Relaxed crystal structures

Sr7GeTa32O88 (P312), relaxed in r2SCAN:
{"group": "P312", "cell": {"a": 12.509, "c": 12.353}, "sites": [["Sr", "1a", 0, 0, 0], ["Sr", "3j", 0.4999, 0.5001, 0], ["Sr", "3k", 0.8329, 0.1671, 0.5], ["Ge", "1d", "1/3", "2/3", 0.5], ["Ta", "1b", 0, 0, 0.5], ["Ta", "1c", "1/3", "2/3", 0], ["Ta", "3j", 0.833, 0.167, 0], ["Ta", "3k", 0.4967, 0.5033, 0.5], ["Ta", "6l", 0.1667, 0.0128, 0.7499], ["Ta", "6l", 0.1676, 0.5112, 0.7505], ["Ta", "6l", 0.3452, 0.0121, 0.2503], ["Ta", "6l", 0.488, 0.1541, 0.7491], ["O", "2g", 0, 0, 0.2147], ["O", "2h", "1/3", "2/3", 0.2786], ["O", "6l", 0.001, 0.5003, 0.7835], ["O", "6l", 0.0421, 0.2086, 0.2499], ["O", "6l", 0.044, 0.3327, 0.7488], ["O", "6l", 0.1356, 0.0192, 0.5956], ["O", "6l", 0.1452, 0.5255, 0.5943], ["O", "6l", 0.166, 0.4534, 0.2484], ["O", "6l", 0.1976, 0.5496, 0.9047], ["O", "6l", 0.1986, 0.0505, 0.9044], ["O", "6l", 0.3339, 0.1669, 0.2854], ["O", "6l", 0.3538, 0.0513, 0.0959], ["O", "6l", 0.3826, 0.0166, 0.4045], ["O", "6l", 0.4501, 0.1475, 0.9034], ["O", "6l", 0.4777, 0.1103, 0.5957], ["O", "6l", 0.544, 0.2105, 0.2521]]}

RaSr7Ta32O88 (P312), relaxed in r2SCAN:
{"group": "P312", "cell": {"a": 12.546, "c": 12.377}, "sites": [["Ra", "1a", 0, 0, 0], ["Sr", "1d", "1/3", "2/3", 0.5], ["Sr", "3j", 0.4995, 0.5005, 0], ["Sr", "3k", 0.8329, 0.1671, 0.5], ["Ta", "1b", 0, 0, 0.5], ["Ta", "1c", "1/3", "2/3", 0], ["Ta", "3j", 0.8299, 0.1701, 0], ["Ta", "3k", 0.4996, 0.5004, 0.5], ["Ta", "6l", 0.1667, 0.5124, 0.7498], ["Ta", "6l", 0.1682, 0.0119, 0.7487], ["Ta", "6l", 0.3447, 0.0112, 0.2502], ["Ta", "6l", 0.4891, 0.1554, 0.749], ["O", "2g", 0, 0, 0.2199], ["O", "2h", "1/3", "2/3", 0.2844], ["O", "6l", 0.0001, 0.5, 0.7835], ["O", "6l", 0.0445, 0.3341, 0.7478], ["O", "6l", 0.0452, 0.2119, 0.2485], ["O", "6l", 0.1359, 0.0194, 0.5951], ["O", "6l", 0.136, 0.52, 0.5958], ["O", "6l", 0.167, 0.4564, 0.2497], ["O", "6l", 0.1981, 0.5507, 0.9041], ["O", "6l", 0.2081, 0.0553, 0.9006], ["O", "6l", 0.3342, 0.1667, 0.2854], ["O", "6l", 0.3552, 0.0516, 0.096], ["O", "6l", 0.3833, 0.0183, 0.4041], ["O", "6l", 0.4552, 0.1503, 0.9041], ["O", "6l", 0.4808, 0.1157, 0.5952], ["O", "6l", 0.5447, 0.2113, 0.252]]}

Sr7ZnTa32O88 (P312), relaxed in r2SCAN:
{"group": "P312", "cell": {"a": 12.488, "c": 12.349}, "sites": [["Sr", "1a", 0, 0, 0], ["Sr", "3j", 0.4996, 0.5004, 0], ["Sr", "3k", 0.8325, 0.1675, 0.5], ["Zn", "1d", "1/3", "2/3", 0.5], ["Ta", "1b", 0, 0, 0.5], ["Ta", "1c", "1/3", "2/3", 0], ["Ta", "3j", 0.8328, 0.1672, 0], ["Ta", "3k", 0.4932, 0.5068, 0.5], ["Ta", "6l", 0.1667, 0.0139, 0.7497], ["Ta", "6l", 0.1685, 0.5108, 0.7505], ["Ta", "6l", 0.3454, 0.0124, 0.2507], ["Ta", "6l", 0.4875, 0.1529, 0.7484], ["O", "2g", 0, 0, 0.2132], ["O", "2h", "1/3", "2/3", 0.2696], ["O", "6l", 0.0021, 0.5007, 0.7829], ["O", "6l", 0.0397, 0.2059, 0.2498], ["O", "6l", 0.0434, 0.3319, 0.7482], ["O", "6l", 0.1357, 0.0189, 0.5953], ["O", "6l", 0.1574, 0.534, 0.5931], ["O", "6l", 0.1652, 0.4504, 0.2474], ["O", "6l", 0.1972, 0.5481, 0.9054], ["O", "6l", 0.1994, 0.0503, 0.9048], ["O", "6l", 0.3345, 0.1672, 0.287], ["O", "6l", 0.3549, 0.0521, 0.0961], ["O", "6l", 0.3812, 0.0134, 0.405], ["O", "6l", 0.4511, 0.1478, 0.9024], ["O", "6l", 0.4738, 0.1026, 0.5959], ["O", "6l", 0.5438, 0.2101, 0.2548]]}

BaSr7Ta32O88 (P312), relaxed in r2SCAN:
{"group": "P312", "cell": {"a": 12.539, "c": 12.37}, "sites": [["Ba", "1a", 0, 0, 0], ["Sr", "1d", "1/3", "2/3", 0.5], ["Sr", "3j", 0.4997, 0.5003, 0], ["Sr", "3k", 0.833, 0.167, 0.5], ["Ta", "1b", 0, 0, 0.5], ["Ta", "1c", "1/3", "2/3", 0], ["Ta", "3j", 0.8311, 0.1689, 0], ["Ta", "3k", 0.4998, 0.5002, 0.5], ["Ta", "6l", 0.1667, 0.5121, 0.7499], ["Ta", "6l", 0.1676, 0.0118, 0.7492], ["Ta", "6l", 0.3449, 0.0114, 0.2501], ["Ta", "6l", 0.4888, 0.1553, 0.7493], ["O", "2g", 0, 0, 0.218], ["O", "2h", "1/3", "2/3", 0.2842], ["O", "6l", 0.0001, 0.5, 0.7837], ["O", "6l", 0.0443, 0.3338, 0.7486], ["O", "6l", 0.0448, 0.2114, 0.249], ["O", "6l", 0.1357, 0.0194, 0.5954], ["O", "6l", 0.1359, 0.5198, 0.5958], ["O", "6l", 0.1669, 0.456, 0.2498], ["O", "6l", 0.198, 0.5506, 0.9041], ["O", "6l", 0.2048, 0.0538, 0.9019], ["O", "6l", 0.3339, 0.1667, 0.2849], ["O", "6l", 0.3544, 0.0513, 0.096], ["O", "6l", 0.3835, 0.0186, 0.4042], ["O", "6l", 0.4534, 0.1494, 0.9042], ["O", "6l", 0.4807, 0.1158, 0.5954], ["O", "6l", 0.5446, 0.2111, 0.2514]]}

Sr7SnTa32O88 (P312), relaxed in r2SCAN:
{"group": "P312", "cell": {"a": 12.523, "c": 12.359}, "sites": [["Sr", "1a", 0, 0, 0], ["Sr", "3j", 0.5001, 0.4999, 0], ["Sr", "3k", 0.8332, 0.1668, 0.5], ["Sn", "1d", "1/3", "2/3", 0.5], ["Ta", "1b", 0, 0, 0.5], ["Ta", "1c", "1/3", "2/3", 0], ["Ta", "3j", 0.8333, 0.1667, 0], ["Ta", "3k", 0.4993, 0.5007, 0.5], ["Ta", "6l", 0.1667, 0.0121, 0.75], ["Ta", "6l", 0.1669, 0.5113, 0.7504], ["Ta", "6l", 0.345, 0.0118, 0.2501], ["Ta", "6l", 0.4883, 0.1548, 0.7498], ["O", "2g", 0, 0, 0.2154], ["O", "2h", "1/3", "2/3", 0.2822], ["O", "6l", 0.0002, 0.5001, 0.784], ["O", "6l", 0.0435, 0.2101, 0.25], ["O", "6l", 0.0441, 0.3331, 0.7497], ["O", "6l", 0.1355, 0.0193, 0.5958], ["O", "6l", 0.1379, 0.521, 0.5955], ["O", "6l", 0.1664, 0.4548, 0.2494], ["O", "6l", 0.198, 0.0505, 0.9043], ["O", "6l", 0.1978, 0.5502, 0.9045], ["O", "6l", 0.3335, 0.1667, 0.2845], ["O", "6l", 0.353, 0.0507, 0.0959], ["O", "6l", 0.3836, 0.0188, 0.4042], ["O", "6l", 0.4496, 0.1474, 0.904], ["O", "6l", 0.4799, 0.1148, 0.5958], ["O", "6l", 0.5442, 0.2108, 0.2505]]}

Sr7PbTa32O88 (P312), relaxed in r2SCAN:
{"group": "P312", "cell": {"a": 12.529, "c": 12.363}, "sites": [["Sr", "1a", 0, 0, 0], ["Sr", "3j", 0.5001, 0.4999, 0], ["Sr", "3k", 0.8334, 0.1666, 0.5], ["Pb", "1d", "1/3", "2/3", 0.5], ["Ta", "1b", 0, 0, 0.5], ["Ta", "1c", "1/3", "2/3", 0], ["Ta", "3j", 0.8334, 0.1666, 0], ["Ta", "3k", 0.5004, 0.4996, 0.5], ["Ta", "6l", 0.1666, 0.0123, 0.75], ["Ta", "6l", 0.1665, 0.5109, 0.7506], ["Ta", "6l", 0.3449, 0.0118, 0.25], ["Ta", "6l", 0.4884, 0.155, 0.7502], ["O", "2g", 0, 0, 0.2153], ["O", "2h", "1/3", "2/3", 0.282], ["O", "6l", 0.0001, 0.5, 0.2158], ["O", "6l", 0.0434, 0.2098, 0.2501], ["O", "6l", 0.044, 0.3328, 0.7504], ["O", "6l", 0.1354, 0.0193, 0.5958], ["O", "6l", 0.1345, 0.5189, 0.5965], ["O", "6l", 0.1664, 0.4545, 0.2498], ["O", "6l", 0.1979, 0.0506, 0.9043], ["O", "6l", 0.1977, 0.5503, 0.9045], ["O", "6l", 0.3335, 0.1667, 0.7158], ["O", "6l", 0.3527, 0.0506, 0.0959], ["O", "6l", 0.384, 0.0197, 0.4041], ["O", "6l", 0.4495, 0.1474, 0.9042], ["O", "6l", 0.4808, 0.1165, 0.5958], ["O", "6l", 0.5443, 0.211, 0.2499]]}

Sr7MgTa32O88 (P312), relaxed in r2SCAN:
{"group": "P312", "cell": {"a": 12.492, "c": 12.345}, "sites": [["Sr", "1a", 0, 0, 0], ["Sr", "3j", 0.4996, 0.5004, 0], ["Sr", "3k", 0.8325, 0.1675, 0.5], ["Mg", "1d", "1/3", "2/3", 0.5], ["Ta", "1b", 0, 0, 0.5], ["Ta", "1c", "1/3", "2/3", 0], ["Ta", "3j", 0.8327, 0.1673, 0], ["Ta", "3k", 0.4935, 0.5065, 0.5], ["Ta", "6l", 0.1667, 0.0138, 0.7498], ["Ta", "6l", 0.1682, 0.5108, 0.7504], ["Ta", "6l", 0.3453, 0.0123, 0.2507], ["Ta", "6l", 0.4876, 0.1532, 0.7483], ["O", "2g", 0, 0, 0.2135], ["O", "2h", "1/3", "2/3", 0.2721], ["O", "6l", 0.0019, 0.5007, 0.7829], ["O", "6l", 0.0401, 0.2064, 0.2498], ["O", "6l", 0.0435, 0.332, 0.7481], ["O", "6l", 0.1357, 0.0189, 0.5953], ["O", "6l", 0.1558, 0.5328, 0.593], ["O", "6l", 0.1654, 0.4509, 0.2476], ["O", "6l", 0.1973, 0.5486, 0.9051], ["O", "6l", 0.1993, 0.0504, 0.9047], ["O", "6l", 0.3344, 0.1671, 0.2868], ["O", "6l", 0.3547, 0.0519, 0.0961], ["O", "6l", 0.3813, 0.0136, 0.405], ["O", "6l", 0.4509, 0.1477, 0.9025], ["O", "6l", 0.4745, 0.1039, 0.5958], ["O", "6l", 0.5438, 0.2102, 0.2544]]}

Sr7CaTa32O88 (P312), relaxed in r2SCAN:
{"group": "P312", "cell": {"a": 12.515, "c": 12.348}, "sites": [["Sr", "1a", 0, 0, 0], ["Sr", "3j", 0.4998, 0.5002, 0], ["Sr", "3k", 0.833, 0.167, 0.5], ["Ca", "1d", "1/3", "2/3", 0.5], ["Ta", "1b", 0, 0, 0.5], ["Ta", "1c", "1/3", "2/3", 0], ["Ta", "3j", 0.8331, 0.1669, 0], ["Ta", "3k", 0.4978, 0.5022, 0.5], ["Ta", "6l", 0.1667, 0.0121, 0.7499], ["Ta", "6l", 0.1673, 0.5116, 0.7497], ["Ta", "6l", 0.3451, 0.0118, 0.2502], ["Ta", "6l", 0.4881, 0.1544, 0.7494], ["O", "2g", 0, 0, 0.2153], ["O", "2h", "1/3", "2/3", 0.2829], ["O", "6l", 0.0006, 0.5001, 0.7836], ["O", "6l", 0.0433, 0.2099, 0.2499], ["O", "6l", 0.0443, 0.3332, 0.749], ["O", "6l", 0.1356, 0.0193, 0.5956], ["O", "6l", 0.1423, 0.5234, 0.5942], ["O", "6l", 0.1664, 0.4548, 0.2491], ["O", "6l", 0.1983, 0.0505, 0.9043], ["O", "6l", 0.1979, 0.5503, 0.9042], ["O", "6l", 0.3336, 0.1668, 0.2849], ["O", "6l", 0.3534, 0.0509, 0.0958], ["O", "6l", 0.383, 0.0175, 0.4044], ["O", "6l", 0.4499, 0.1474, 0.9037], ["O", "6l", 0.4787, 0.1122, 0.5957], ["O", "6l", 0.5441, 0.2107, 0.2514]]}
